Relaxed structures: P63/mmc Mg(0001) on Fm-3m BaF2(111)

13 cells of Mg(0001) on 7 of BaF2(111), with [52-70] along [2-31]; the film is strained by +1.7% and +1.7% in the plane and −0.7% along its normal. The learned potential PET-MAD placed the film on the substrate, for up to three pairs of terminations. DFT then relaxed up to 6 Å on each side of the interface, with the rest of the substrate held and the rest of the film rigid, and the same atoms of each slab alone.

The interface (Ba42F84Mg65), relaxed in r2SCAN+rVV10:
191
Lattice="-2.1762 11.3079 0 -8.7048 -7.5386 0 0 0 46.08" pbc="T T F"
F -6.528 -3.771 6.819
F -8.704 -0.002 6.819
F -4.352 -0.002 6.819
F -6.528 3.768 6.819
F -2.176 3.768 6.819
F -4.352 7.537 6.819
F -2.176 11.306 6.819
Ba -8.708 -2.518 7.644
Ba -4.355 -2.518 7.644
Ba -6.532 1.251 7.644
Ba -2.179 1.251 7.644
Ba -8.708 5.02 7.644
Ba -4.355 5.02 7.644
Ba -2.179 8.79 7.644
F -8.706 -5.029 8.551
F -6.529 -1.26 8.551
F -2.177 -1.26 8.551
F -8.706 2.509 8.551
F -4.353 2.509 8.551
F -6.529 6.278 8.551
F -2.177 6.278 8.551
F -8.704 -2.511 10.288
F -4.352 -2.511 10.288
F -6.528 1.258 10.288
F -2.175 1.258 10.288
F -8.704 5.028 10.288
F -4.352 5.028 10.288
F -2.175 8.797 10.288
Ba -8.709 -5.026 11.197
Ba -6.533 -1.257 11.197
Ba -2.181 -1.257 11.197
Ba -8.709 2.512 11.197
Ba -4.357 2.512 11.197
Ba -6.533 6.282 11.197
Ba -2.181 6.282 11.197
F -6.529 -3.769 12.099
F -8.705 0 12.099
F -4.352 0 12.099
F 0 0 12.099
F -6.529 3.769 12.099
F -2.176 3.769 12.099
F -4.352 7.539 12.099
F -8.705 -5.026 13.875
F -6.529 -1.256 13.875
F -2.176 -1.256 13.875
F -8.705 2.513 13.875
F -4.352 2.513 13.875
F -6.529 6.282 13.875
F -2.176 6.282 13.875
Ba -6.529 -3.769 14.764
Ba -8.705 0 14.764
Ba -4.352 0 14.764
Ba 0 0 14.764
Ba -6.529 3.769 14.764
Ba -2.176 3.769 14.764
Ba -4.352 7.539 14.764
F -8.705 -2.513 15.652
F -4.352 -2.513 15.652
F -6.529 1.256 15.652
F -2.176 1.256 15.652
F -8.705 5.026 15.652
F -4.352 5.026 15.652
F -2.176 8.795 15.652
F -6.529 -3.769 17.429
F -8.705 0 17.429
F -4.352 0 17.429
F 0 0 17.429
F -6.529 3.769 17.429
F -2.176 3.769 17.429
F -4.352 7.539 17.429
Ba -8.705 -2.513 18.318
Ba -4.352 -2.513 18.318
Ba -6.529 1.256 18.318
Ba -2.176 1.256 18.318
Ba -8.705 5.026 18.318
Ba -4.352 5.026 18.318
Ba -2.176 8.795 18.318
F -8.705 -5.026 19.206
F -6.529 -1.256 19.206
F -2.176 -1.256 19.206
F -8.705 2.513 19.206
F -4.352 2.513 19.206
F -6.529 6.282 19.206
F -2.176 6.282 19.206
F -8.705 -2.513 20.983
F -4.352 -2.513 20.983
F -6.529 1.256 20.983
F -2.176 1.256 20.983
F -8.705 5.026 20.983
F -4.352 5.026 20.983
F -2.176 8.795 20.983
Ba -4.361 2.523 21.823
Ba -8.683 -5.029 21.864
Ba -6.556 -1.262 21.881
Ba -2.172 -1.274 21.859
Ba -8.702 2.494 21.916
Ba -6.526 6.289 21.904
Ba -2.17 6.307 21.892
F -4.367 -0.008 22.7
F -2.186 3.797 22.701
F -6.51 -3.745 22.811
F -8.707 -0.028 22.845
F -6.541 3.769 22.778
F -4.327 7.529 22.817
F -2.175 11.294 22.752
F -4.364 2.523 24.445
F -8.776 -4.969 24.473
F -2.188 -1.282 24.497
F -6.599 -1.234 24.596
F -8.727 2.313 24.616
F -2.142 6.347 24.639
F -6.408 6.362 24.575
Ba -4.343 0.029 25.292
Ba -2.196 3.75 25.307
Ba -8.699 -7.498 25.393
Ba -6.535 3.779 25.434
Ba -6.501 -3.778 25.495
F -8.693 5.03 25.453
Ba -4.355 7.543 25.545
Ba -8.688 -0.042 25.637
F -2.232 1.258 26.325
F -6.32 1.323 26.447
F -8.791 -2.823 26.515
F -4.328 -2.289 26.465
F -4.267 4.836 26.46
F -2.535 9.069 26.651
Mg -2.399 1.25 28.389
Mg -9.121 -3.492 28.487
Mg -4.234 -1.65 28.486
Mg -5.75 1.486 28.461
Mg -3.908 4.265 28.465
Mg -3.122 9.508 28.6
Mg -7.981 -6.514 29.077
Mg -6.1 -4.034 29.242
Mg -7.322 -1.064 29.201
Mg -8.772 1.84 29.177
Mg -7.018 4.431 29.151
Mg -1.896 6.675 29.171
Mg -5.115 6.974 29.235
Mg -4.095 0.446 31.312
Mg -2.219 3.043 31.293
Mg -0.954 0.139 31.484
Mg -5.374 3.312 31.483
Mg -4.906 8.896 31.532
Mg -7.799 -4.767 31.634
Mg -5.845 -2.147 31.634
Mg -9.062 -1.904 31.593
Mg -7.222 0.784 31.609
Mg -8.629 3.665 31.647
Mg -3.571 5.884 31.612
Mg -1.774 8.569 31.58
Mg -6.753 6.223 31.691
Mg -7.926 -6.612 34.142
Mg -6.085 -4.003 34.142
Mg -9.266 -3.713 34.142
Mg -4.244 -1.393 34.142
Mg -7.424 -1.103 34.142
Mg -2.402 1.216 34.142
Mg -5.583 1.506 34.142
Mg -8.764 1.796 34.142
Mg -3.741 4.116 34.142
Mg -6.922 4.406 34.142
Mg -1.9 6.725 34.142
Mg -5.081 7.015 34.142
Mg -3.239 9.625 34.142
Mg -7.758 -4.775 36.72
Mg -5.917 -2.165 36.72
Mg -9.097 -1.875 36.72
Mg -0.894 0.154 36.72
Mg -4.075 0.444 36.72
Mg -7.256 0.734 36.72
Mg -2.234 3.054 36.72
Mg -5.414 3.344 36.72
Mg -8.595 3.634 36.72
Mg -3.573 5.953 36.72
Mg -6.753 6.243 36.72
Mg -1.731 8.563 36.72
Mg -4.912 8.852 36.72
Mg -7.927 -6.611 39.314
Mg -6.085 -4.002 39.314
Mg -9.266 -3.712 39.314
Mg -4.244 -1.392 39.314
Mg -7.424 -1.102 39.314
Mg -2.402 1.217 39.314
Mg -5.583 1.507 39.314
Mg -8.764 1.797 39.314
Mg -3.742 4.117 39.314
Mg -6.922 4.407 39.314
Mg -1.9 6.726 39.314
Mg -5.081 7.016 39.314
Mg -3.239 9.626 39.314

The strained slab of P63/mmc Mg(0001) alone (Mg65), relaxed in r2SCAN+rVV10:
65
Lattice="-2.1762 11.3079 0 -8.7048 -7.5386 0 0 0 24" pbc="T T F"
Mg -7.931 -6.617 6.829
Mg -6.091 -4.008 6.835
Mg -9.271 -3.716 6.83
Mg -4.25 -1.394 6.83
Mg -7.431 -1.107 6.832
Mg -2.408 1.211 6.831
Mg -5.589 1.504 6.83
Mg -8.77 1.792 6.831
Mg -3.747 4.112 6.831
Mg -6.927 4.402 6.831
Mg -1.906 6.722 6.831
Mg -5.087 7.013 6.838
Mg -3.246 9.622 6.83
Mg -7.763 -4.778 9.424
Mg -5.919 -2.169 9.423
Mg -9.101 -1.88 9.425
Mg -0.899 0.149 9.426
Mg -4.08 0.439 9.425
Mg -7.261 0.729 9.423
Mg -2.239 3.049 9.426
Mg -5.421 3.339 9.427
Mg -8.601 3.629 9.426
Mg -3.578 5.946 9.425
Mg -6.759 6.237 9.428
Mg -1.737 8.556 9.424
Mg -4.917 8.845 9.425
Mg -7.93 -6.617 11.999
Mg -6.089 -4.007 11.999
Mg -9.269 -3.717 11.999
Mg -4.247 -1.398 11.999
Mg -7.428 -1.108 11.999
Mg -2.406 1.212 11.999
Mg -5.586 1.502 11.999
Mg -8.767 1.792 11.999
Mg -3.745 4.111 11.999
Mg -6.926 4.401 11.999
Mg -1.904 6.721 11.999
Mg -5.084 7.011 11.999
Mg -3.243 9.62 11.999
Mg -7.761 -4.779 14.577
Mg -5.92 -2.17 14.577
Mg -9.101 -1.88 14.577
Mg -0.898 0.15 14.577
Mg -4.079 0.44 14.577
Mg -7.259 0.73 14.577
Mg -2.237 3.049 14.577
Mg -5.418 3.339 14.577
Mg -8.598 3.629 14.577
Mg -3.576 5.949 14.577
Mg -6.757 6.239 14.577
Mg -1.735 8.558 14.577
Mg -4.916 8.848 14.577
Mg -7.93 -6.616 17.171
Mg -6.089 -4.006 17.171
Mg -9.269 -3.716 17.171
Mg -4.247 -1.397 17.171
Mg -7.428 -1.107 17.171
Mg -2.406 1.213 17.171
Mg -5.587 1.503 17.171
Mg -8.767 1.793 17.171
Mg -3.745 4.112 17.171
Mg -6.926 4.402 17.171
Mg -1.904 6.722 17.171
Mg -5.084 7.012 17.171
Mg -3.243 9.621 17.171
